Relaxed point defects in Y2As2MgCd3Se4 (Pm)

Each is one defect in a periodic cell, named by the atoms that it adds and removes. Nearby atoms may have rearranged, and its site needn't be the most stable one. Unless it was free, the lattice is the bulk crystal's, which may come from another functional.

One Se vacancy (As12Cd18Mg6Se23Y12), relaxed in r2SCAN+rVV10:
71
Lattice="-7.2647 0 10.6602 0.001 0 21.3211 7.2662 12.5932 21.3215" pbc="T T T"
As 0 0.01 5.397
Cd -2.432 0.002 6.608
Se 1.137 2.099 9.227
Se -2.399 0.063 9.284
Y 0.05 4.251 10.724
Cd -1.048 2.099 13.587
As -0.022 0.113 15.726
As -0.022 4.085 15.726
As -3.617 2.099 15.77
As 3.618 6.284 15.98
Cd -2.367 0.112 17.055
Cd 1.113 2.099 17.117
Cd -2.367 4.086 17.055
Cd 1.132 6.119 17.124
Cd -5.88 2.099 17.206
Cd 4.81 8.4 17.202
Se -2.437 4.205 19.749
Se 1.224 6.295 19.786
Se 4.829 8.385 19.844
Y -3.625 2.099 21.29
Y -0.023 4.203 21.288
Y 0.006 8.371 21.335
Y -3.617 6.295 21.354
Y 3.61 6.295 21.367
Y 3.648 10.496 21.354
Se -1.211 2.099 22.813
Se -1.198 6.278 22.838
Se -4.814 0.025 22.902
Se -4.814 4.172 22.902
Se 2.379 4.202 22.908
Se 2.413 8.404 22.909
Mg -4.791 0.016 25.483
Cd -1.193 2.099 25.454
Mg -4.791 4.182 25.483
Mg 2.371 4.213 25.492
Cd -1.186 6.288 25.476
Mg 2.405 8.403 25.503
As 3.612 6.292 26.608
As 3.619 10.507 26.641
As -3.631 2.099 26.675
As 0.001 4.188 26.719
As 0.026 8.386 26.716
Cd 1.133 10.672 27.785
Cd -2.431 4.196 27.929
Cd 1.248 6.285 27.899
Cd 4.811 8.391 27.862
Se -6.031 2.099 30.442
Se 1.225 10.496 30.447
Se 1.207 6.277 30.526
Se 4.829 8.406 30.505
Se -2.398 4.135 30.605
Y -3.747 2.099 32.045
Y 0.006 8.42 31.996
Y 3.611 10.496 32.028
Se -1.213 6.309 33.508
Se -1.198 10.513 33.498
Se 2.414 8.387 33.57
Se 2.379 12.589 33.569
Cd -1.196 6.344 36.129
Cd -1.186 10.503 36.137
Mg 2.405 8.388 36.164
Mg 2.372 12.578 36.152
As 3.612 10.499 37.268
As 0.026 8.405 37.377
Cd 1.249 10.506 38.56
Se 4.829 12.586 41.071
Se 1.208 10.514 41.186
Y 7.243 12.588 42.609
Y 0.052 12.54 42.706
Se -1.213 10.482 44.168
Cd -1.196 10.447 46.789
